Relaxed structures: Pa-3 CoS2(100) on Pa-3 CuS2(100)

1 cell of CoS2(100) on 1 of CuS2(100), with [010] along [010]; the film is strained by +4.7% and +4.7% in the plane and −5.1% along its normal. The learned potential PET-MAD placed the film on the substrate, for up to three pairs of terminations. DFT then relaxed up to 6 Å on each side of the interface, with the rest of the substrate held and the rest of the film rigid, and the same atoms of each slab alone.

The interface (10 Co, 8 Cu and 36 S atoms), relaxed in r2SCAN+rVV10:
54
Lattice="5.7607 0 0 0 5.7607 0 0 0 38.4" pbc="T T F"
S 5.145 0.732 7.69
S 3.494 3.613 7.691
Cu 2.983 0.067 8.485
Cu 5.649 2.946 8.484
S 2.281 2.369 8.757
S 0.596 5.249 8.758
S 5.156 2.273 10.665
S 3.484 5.155 10.665
Cu 2.853 2.876 11.166
Cu 0.025 5.757 11.166
S 2.293 0.591 11.79
S 0.588 3.47 11.789
S 5.182 0.597 13.461
S 3.459 3.477 13.461
Cu 2.868 0.028 14.059
Cu 0.013 2.908 14.058
S 0.582 5.202 14.649
S 2.299 2.322 14.65
S 5.181 2.292 16.291
S 3.462 5.172 16.291
Cu 2.904 2.879 16.895
Cu 5.739 5.759 16.895
S 2.308 0.547 17.527
S 0.573 3.428 17.526
S 5.129 0.644 19.1
S 3.514 3.523 19.1
Co 2.902 0.006 19.652
Co 5.741 2.887 19.652
S 2.266 2.289 20.241
S 0.616 5.17 20.241
S 5.149 2.282 21.75
S 3.494 5.162 21.749
Co 0 0.016 22.349
Co 2.883 2.896 22.35
S 2.26 0.626 22.934
S 0.624 3.507 22.934
S 5.13 0.625 24.455
S 3.513 3.505 24.455
Co 0.001 2.873 25.028
Co 2.882 5.754 25.028
S 2.25 2.242 25.601
S 0.633 5.122 25.601
S 5.13 2.242 27.066
S 3.513 5.122 27.066
Co 2.882 2.873 27.639
Co 0.001 5.754 27.639
S 2.25 0.625 28.212
S 0.633 3.505 28.212
S 5.13 0.625 29.677
S 3.513 3.505 29.677
Co 0.001 2.873 30.25
Co 2.882 5.754 30.25
S 2.25 2.242 30.823
S 0.633 5.122 30.823

The strained slab of Pa-3 CoS2(100) alone (10 Co and 20 S atoms), relaxed in r2SCAN+rVV10:
30
Lattice="5.7607 0 0 0 5.7607 0 0 0 25.6" pbc="T T F"
S 5.091 0.745 6.823
S 3.551 3.624 6.821
Co 2.974 0.013 7.503
Co 5.667 2.894 7.503
S 2.277 2.311 7.9
S 0.605 5.192 7.9
S 5.126 2.273 9.57
S 3.518 5.155 9.571
Co 5.759 0.009 10.127
Co 2.885 2.89 10.126
S 2.259 0.625 10.709
S 0.625 3.504 10.709
S 5.13 0.646 12.227
S 3.513 3.526 12.227
Co 2.881 0.014 12.8
Co 0.001 2.894 12.8
S 2.25 2.263 13.373
S 0.633 5.143 13.373
S 5.13 2.263 14.838
S 3.513 5.143 14.838
Co 0.001 0.014 15.411
Co 2.881 2.894 15.411
S 2.25 0.646 15.984
S 0.633 3.526 15.984
S 5.13 0.646 17.45
S 3.513 3.526 17.45
Co 2.881 0.014 18.022
Co 0.001 2.894 18.022
S 2.25 2.263 18.595
S 0.633 5.143 18.595
